Relaxed surfaces of AlNi11In2CuTe2 (I4mm)

Miller indices refer to the conventional cell with roughly a = 3.7 Å, c = 33.8 Å. A slab's termination, or an adsorbate's site, needn't be the most stable one. Unless it was free, the lattice is the bulk crystal's, which may come from another functional.

A (001) slab (2 Al, 2 Cu, 4 In, 22 Ni and 4 Te atoms, net moment 0.1 μB), relaxed in r2SCAN with the first 23 atoms held:
34
Lattice="3.7569 0 0 0 3.7569 0 0 0 44.8147" pbc="T T F"
Ni 1.878 0 12.634
Ni 0 1.878 12.634
Al 0 0 14.227
Ni 1.878 1.878 14.225
Ni 1.878 0 15.815
Ni 0 1.878 15.815
Ni 1.878 1.878 17.634
In 0 0 17.651
Ni 1.878 0 19.464
Ni 0 1.878 19.464
Te 1.878 1.878 21.053
Cu 1.878 1.878 23.762
Te 0 0 23.86
Ni 1.878 0 25.565
Ni 0 1.878 25.565
Ni 0 0 27.408
In 1.878 1.878 27.39
Ni 1.878 0 29.226
Ni 0 1.878 29.226
Ni 0 0 30.817
Al 1.878 1.878 30.819
Ni 1.878 0 32.407
Ni 0 1.878 32.407
Te 1.878 1.878 7.129
Cu 0 0 7.406
Ni 1.878 0 8.988
Ni 0 1.878 8.988
In 0 0 10.811
Ni 1.878 1.878 10.8
Ni 0 0 34.228
In 1.878 1.878 34.242
Ni 1.878 0 36.054
Ni 0 1.878 36.054
Te 0 0 37.665
